Relaxed structures: P-4m2 InGaAs2(100) [zincblende (110)] on I-42d CdGeAs2(101)

3 cells of InGaAs2(100) on 2 of CdGeAs2(101), with [001] along [010]; the film is strained by +2.9% and +0.5% in the plane and −0.7% along its normal. The learned potential PET-MAD placed the film on the substrate, for up to three pairs of terminations. DFT then relaxed up to 6 Å on each side of the interface, with the rest of the substrate held and the rest of the film rigid, and the same atoms of each slab alone.

The interface (76 As, 20 Cd, 18 Ga, 20 Ge and 18 In atoms), relaxed in r2SCAN+rVV10:
152
Lattice="5.96 0 0 0 12.7451 0 0 0 64" pbc="T T F"
As 0.977 7.256 6.806
Cd 2.906 5.736 7.285
Cd 2.511 8.999 8.077
As 1.268 11.304 8.332
As 4.722 4.447 8.491
Ge 0.043 6.516 8.927
As 1.612 2.264 9.297
Ge 2.651 0.144 9.484
As 4.61 8.47 9.599
Ge 5.907 10.433 10.214
Ge 3.029 4.044 10.252
As 1.523 5.924 10.799
As 4.539 12.382 10.828
Cd 0.113 1.718 11.473
Cd 2.962 7.969 11.592
As 4.316 3.532 12.245
As 1.303 9.923 12.206
Cd 0 5.48 12.88
Cd 2.98 11.852 12.88
As 1.49 1.129 13.689
As 4.47 7.501 13.689
Ge 2.98 2.99 14.197
Ge 0 9.363 14.197
As 1.661 4.932 14.855
As 4.641 11.304 14.855
Ge 0 0.501 15.514
Ge 2.98 6.873 15.514
As 4.47 2.362 16.021
As 1.49 8.735 16.021
Cd 0 4.384 16.831
Cd 2.98 10.756 16.831
As 4.299 6.325 17.49
As 1.319 12.698 17.49
Cd 2.98 1.894 18.148
Cd 0 8.267 18.148
As 1.49 3.916 18.958
As 4.47 10.288 18.958
Ge 2.98 5.777 19.465
Ge 0 12.15 19.465
As 4.641 1.346 20.124
As 1.661 7.719 20.124
Ge 0 3.288 20.782
Ge 2.98 9.66 20.782
As 4.47 5.149 21.29
As 1.49 11.522 21.29
Cd 2.98 0.798 22.099
Cd 0 7.171 22.099
As 1.319 2.74 22.758
As 4.299 9.112 22.758
Cd 2.98 4.681 23.416
Cd 0 11.054 23.416
As 4.47 0.33 24.226
As 1.49 6.703 24.226
Ge 0 2.192 24.733
Ge 2.98 8.564 24.733
As 4.641 4.133 25.392
As 1.661 10.506 25.392
Ge 0 6.075 26.05
Ge 2.98 12.448 26.05
As 1.49 1.564 26.558
As 4.47 7.937 26.558
Cd 2.98 3.585 27.367
Cd 0 9.958 27.367
As 1.39 5.657 27.922
As 4.234 11.785 28.101
Cd 5.947 0.93 28.574
Cd 3.065 7.515 28.909
As 4.641 3.082 29.261
As 1.405 9.474 29.729
Ge 0.037 5.05 29.793
Ge 2.948 11.315 30.178
As 1.672 0.606 30.535
Ge 2.982 2.634 30.958
As 4.608 6.704 31.114
As 1.901 4.774 31.282
Ge 0.043 8.748 31.697
As 4.431 10.751 32.177
Cd 5.875 0.234 32.46
Cd 5.611 4.585 32.774
As 4.338 2.329 32.893
As 1.422 8.589 34.05
Ga 2.908 10.695 34.28
As 1.539 0.039 34.487
Ga 2.797 2.176 34.724
As 1.389 4.308 34.71
Ga 2.485 6.443 34.854
In 5.86 8.616 36.327
As 4.213 10.66 36.432
In 5.848 0.006 36.507
As 4.24 6.512 36.557
As 4.249 2.137 36.698
In 5.723 4.305 36.721
As 1.438 8.567 38.513
As 1.474 0.016 38.608
Ga 2.815 6.478 38.62
Ga 2.851 10.653 38.56
Ga 2.802 2.144 38.66
As 1.512 4.323 38.669
In 5.802 0.058 40.658
As 4.229 2.181 40.657
In 5.802 4.307 40.658
As 4.229 6.43 40.657
In 5.802 8.555 40.658
As 4.229 10.678 40.657
As 1.479 0.038 42.707
Ga 2.829 2.164 42.707
As 1.479 4.287 42.707
Ga 2.829 6.412 42.707
As 1.479 8.535 42.707
Ga 2.829 10.66 42.707
In 5.802 0.058 44.757
As 4.229 2.181 44.757
In 5.802 4.307 44.757
As 4.229 6.43 44.757
In 5.802 8.555 44.757
As 4.229 10.678 44.757
As 1.479 0.038 46.806
Ga 2.829 2.164 46.806
As 1.479 4.287 46.806
Ga 2.829 6.412 46.806
As 1.479 8.535 46.806
Ga 2.829 10.66 46.806
In 5.802 0.058 48.856
As 4.229 2.181 48.856
In 5.802 4.307 48.856
As 4.229 6.43 48.856
In 5.802 8.555 48.856
As 4.229 10.678 48.856
As 1.479 0.038 50.906
Ga 2.829 2.164 50.906
As 1.479 4.287 50.906
Ga 2.829 6.412 50.906
As 1.479 8.535 50.906
Ga 2.829 10.66 50.906
In 5.793 0.04 52.94
In 5.793 4.288 52.94
In 5.793 8.537 52.94
As 4.204 2.164 52.961
As 4.204 6.412 52.961
As 4.204 10.661 52.961
As 1.485 0.042 55.024
As 1.485 4.29 55.024
As 1.485 8.539 55.024
Ga 2.837 2.166 55.057
Ga 2.837 6.414 55.057
Ga 2.837 10.662 55.057
In 5.381 0.045 56.606
In 5.381 4.293 56.606
In 5.381 8.541 56.606
As 4.012 2.171 57.229
As 4.012 6.419 57.229
As 4.012 10.667 57.229

The strained slab of P-4m2 InGaAs2(100) [zincblende (110)] alone (36 As, 18 Ga and 18 In atoms), relaxed in r2SCAN+rVV10:
72
Lattice="5.96 0 0 0 12.7451 0 0 0 38.4" pbc="T T F"
As 1.328 0.053 7.699
As 1.332 4.303 7.702
As 1.328 8.552 7.699
Ga 2.398 2.177 8.463
Ga 2.398 6.429 8.463
Ga 2.398 10.675 8.463
In 5.802 0.055 9.908
In 5.803 4.303 9.909
In 5.801 8.552 9.907
As 4.228 2.179 10.083
As 4.228 6.427 10.083
As 4.227 10.676 10.083
As 1.431 0.054 12.045
As 1.432 4.303 12.046
As 1.43 8.552 12.044
Ga 2.791 2.178 12.115
Ga 2.791 6.428 12.115
Ga 2.791 10.675 12.115
In 5.779 0.059 14.132
As 4.206 2.182 14.132
In 5.779 4.307 14.132
As 4.206 6.43 14.132
In 5.779 8.555 14.132
As 4.206 10.678 14.132
As 1.456 0.039 16.182
Ga 2.807 2.164 16.182
As 1.456 4.287 16.182
Ga 2.807 6.412 16.182
As 1.456 8.536 16.182
Ga 2.807 10.661 16.182
In 5.779 0.059 18.232
As 4.206 2.182 18.231
In 5.779 4.307 18.232
As 4.206 6.43 18.231
In 5.779 8.555 18.232
As 4.206 10.678 18.231
As 1.456 0.039 20.281
Ga 2.807 2.164 20.281
As 1.456 4.287 20.281
Ga 2.807 6.412 20.281
As 1.456 8.536 20.281
Ga 2.807 10.661 20.281
In 5.779 0.059 22.331
As 4.206 2.182 22.33
In 5.779 4.307 22.331
As 4.206 6.43 22.33
In 5.779 8.555 22.331
As 4.206 10.678 22.33
As 1.456 0.039 24.38
Ga 2.807 2.164 24.38
As 1.456 4.287 24.38
Ga 2.807 6.412 24.38
As 1.456 8.536 24.38
Ga 2.807 10.661 24.38
In 5.77 0.04 26.415
As 4.181 2.164 26.436
In 5.77 4.289 26.415
As 4.181 6.413 26.436
In 5.77 8.537 26.415
As 4.181 10.661 26.436
As 1.463 0.042 28.498
Ga 2.815 2.166 28.532
As 1.463 4.291 28.498
Ga 2.815 6.414 28.532
As 1.463 8.539 28.498
Ga 2.815 10.663 28.532
In 5.359 0.045 30.081
In 5.359 4.293 30.081
In 5.359 8.542 30.081
As 3.99 2.171 30.704
As 3.99 6.419 30.704
As 3.99 10.668 30.704

The interface (76 As, 20 Cd, 18 Ga, 20 Ge and 18 In atoms), relaxed in r2SCAN+rVV10:
152
Lattice="5.96 0 0 0 12.7451 0 0 0 64" pbc="T T F"
As 0.977 7.256 6.647
Cd 2.906 5.736 7.127
Cd 2.511 8.999 7.918
As 1.268 11.304 8.173
As 4.722 4.447 8.332
Ge 0.043 6.516 8.768
As 1.612 2.264 9.138
Ge 2.651 0.144 9.325
As 4.61 8.47 9.44
Ge 3.029 4.044 10.093
Ge 5.907 10.433 10.055
As 1.523 5.924 10.64
As 4.539 12.382 10.669
Cd 0.113 1.718 11.314
Cd 2.962 7.969 11.434
As 1.303 9.923 12.047
As 4.316 3.532 12.086
Cd 0 5.48 12.721
Cd 2.98 11.852 12.721
As 1.49 1.129 13.53
As 4.47 7.501 13.53
Ge 2.98 2.99 14.038
Ge 0 9.363 14.038
As 1.661 4.932 14.697
As 4.641 11.304 14.697
Ge 0 0.501 15.355
Ge 2.98 6.873 15.355
As 4.47 2.362 15.863
As 1.49 8.735 15.863
Cd 0 4.384 16.672
Cd 2.98 10.756 16.672
As 4.299 6.325 17.331
As 1.319 12.698 17.331
Cd 2.98 1.894 17.989
Cd 0 8.267 17.989
As 1.49 3.916 18.799
As 4.47 10.288 18.799
Ge 2.98 5.777 19.306
Ge 0 12.15 19.306
As 4.641 1.346 19.965
As 1.661 7.719 19.965
Ge 0 3.288 20.623
Ge 2.98 9.66 20.623
As 4.47 5.149 21.131
As 1.49 11.522 21.131
Cd 2.98 0.798 21.94
Cd 0 7.171 21.94
As 1.319 2.74 22.599
As 4.299 9.112 22.599
Cd 2.98 4.681 23.257
Cd 0 11.054 23.257
As 4.47 0.33 24.067
As 1.49 6.703 24.067
Ge 0 2.192 24.574
Ge 2.98 8.564 24.574
As 4.641 4.133 25.233
As 1.661 10.506 25.233
Ge 0 6.075 25.892
Ge 2.98 12.448 25.892
As 1.49 1.564 26.399
As 4.47 7.937 26.399
Cd 2.98 3.585 27.209
Cd 0 9.958 27.209
As 1.363 5.627 27.81
As 4.241 11.788 27.924
Cd 0.025 0.899 28.451
Cd 3.138 7.444 28.739
As 4.65 3.052 29.092
As 1.441 9.387 29.509
Ge 0.026 5.006 29.724
Ge 2.958 11.249 29.966
As 1.667 0.507 30.436
Ge 3.009 2.535 30.779
As 4.562 6.644 30.942
As 1.915 4.678 31.206
Ge 5.945 8.645 31.385
As 4.463 10.601 31.906
Cd 0.014 12.723 32.42
As 4.328 2.009 32.667
Cd 0.042 3.875 32.804
As 1.247 8.312 34.028
In 2.975 10.341 34.201
In 2.695 6.187 34.613
As 1.416 12.43 34.605
In 2.902 1.805 34.779
As 1.446 3.955 34.939
Ga 0.026 8.259 36.348
As 4.62 6.14 36.426
As 4.567 10.303 36.364
Ga 0.034 12.368 36.597
As 4.673 1.772 36.675
Ga 5.891 3.95 36.773
As 1.353 8.203 38.506
In 3.013 10.264 38.526
In 2.93 1.782 38.626
In 2.985 6.129 38.551
As 1.407 12.372 38.639
As 1.428 3.976 38.703
As 4.596 1.816 40.646
Ga 5.948 3.939 40.646
As 4.596 6.064 40.646
Ga 5.948 8.187 40.646
As 4.596 10.312 40.646
Ga 5.948 12.435 40.646
In 2.96 1.796 42.696
As 1.387 3.921 42.696
In 2.96 6.044 42.696
As 1.387 8.169 42.696
In 2.96 10.293 42.696
As 1.387 12.418 42.696
As 4.596 1.816 44.745
Ga 5.948 3.939 44.745
As 4.596 6.064 44.745
Ga 5.948 8.187 44.745
As 4.596 10.312 44.745
Ga 5.948 12.435 44.745
In 2.96 1.796 46.795
As 1.387 3.921 46.795
In 2.96 6.044 46.795
As 1.387 8.169 46.795
In 2.96 10.293 46.795
As 1.387 12.418 46.795
As 4.596 1.816 48.844
Ga 5.948 3.939 48.844
As 4.596 6.064 48.844
Ga 5.948 8.187 48.844
As 4.596 10.312 48.844
Ga 5.948 12.435 48.844
In 2.96 1.796 50.894
As 1.387 3.921 50.894
In 2.96 6.044 50.894
As 1.387 8.169 50.894
In 2.96 10.293 50.894
As 1.387 12.418 50.894
Ga 5.932 3.927 52.917
Ga 5.932 8.175 52.917
Ga 5.932 12.423 52.917
As 4.568 1.802 52.975
As 4.568 6.051 52.975
As 4.568 10.299 52.975
As 1.405 3.923 54.949
As 1.405 8.171 54.949
As 1.405 12.42 54.949
In 2.985 1.799 55.122
In 2.985 6.048 55.122
In 2.985 10.296 55.122
Ga 5.554 3.922 56.585
Ga 5.554 8.17 56.585
Ga 5.554 12.419 56.585
As 4.471 1.796 57.332
As 4.471 6.044 57.332
As 4.471 10.292 57.332

The strained slab of P-4m2 InGaAs2(100) [zincblende (110)] alone (36 As, 18 Ga and 18 In atoms), relaxed in r2SCAN+rVV10:
72
Lattice="5.96 0 0 0 12.7451 0 0 0 38.4" pbc="T T F"
As 1.201 3.867 7.695
As 1.201 8.116 7.695
As 1.201 12.364 7.695
In 2.57 1.744 8.318
In 2.57 5.993 8.319
In 2.57 10.242 8.317
As 4.634 1.748 9.9
Ga 0.026 3.872 9.867
As 4.634 5.996 9.901
Ga 0.026 8.121 9.867
As 4.634 10.244 9.9
Ga 0.026 12.369 9.867
In 2.982 1.75 11.984
As 1.393 3.874 11.963
In 2.982 5.998 11.985
As 1.393 8.123 11.963
In 2.982 10.246 11.984
As 1.393 12.371 11.963
As 4.628 1.751 14.019
Ga 0.019 3.874 14.019
As 4.628 6 14.019
Ga 0.019 8.123 14.019
As 4.628 10.248 14.019
Ga 0.019 12.371 14.019
In 2.991 1.731 16.069
As 1.418 3.857 16.069
In 2.991 5.98 16.069
As 1.418 8.105 16.069
In 2.991 10.228 16.069
As 1.418 12.353 16.069
As 4.628 1.751 18.118
Ga 0.019 3.874 18.118
As 4.628 6 18.118
Ga 0.019 8.123 18.118
As 4.628 10.248 18.118
Ga 0.019 12.371 18.118
In 2.991 1.731 20.168
As 1.418 3.857 20.168
In 2.991 5.98 20.168
As 1.418 8.105 20.168
In 2.991 10.228 20.168
As 1.418 12.353 20.168
As 4.628 1.751 22.217
Ga 0.019 3.874 22.218
As 4.628 6 22.217
Ga 0.019 8.123 22.218
As 4.628 10.248 22.217
Ga 0.019 12.371 22.218
In 2.991 1.731 24.267
As 1.418 3.857 24.267
In 2.991 5.98 24.267
As 1.418 8.105 24.267
In 2.991 10.228 24.267
As 1.418 12.353 24.267
As 4.599 1.738 26.348
Ga 0.003 3.862 26.29
As 4.599 5.986 26.348
Ga 0.003 8.111 26.29
As 4.599 10.235 26.348
Ga 0.003 12.359 26.29
As 1.436 3.858 28.322
As 1.436 8.107 28.322
As 1.436 12.355 28.322
In 3.016 1.735 28.495
In 3.016 5.983 28.495
In 3.016 10.231 28.495
Ga 5.585 3.857 29.958
Ga 5.585 8.106 29.958
Ga 5.585 12.354 29.958
As 4.502 1.731 30.705
As 4.502 5.979 30.705
As 4.502 10.228 30.705
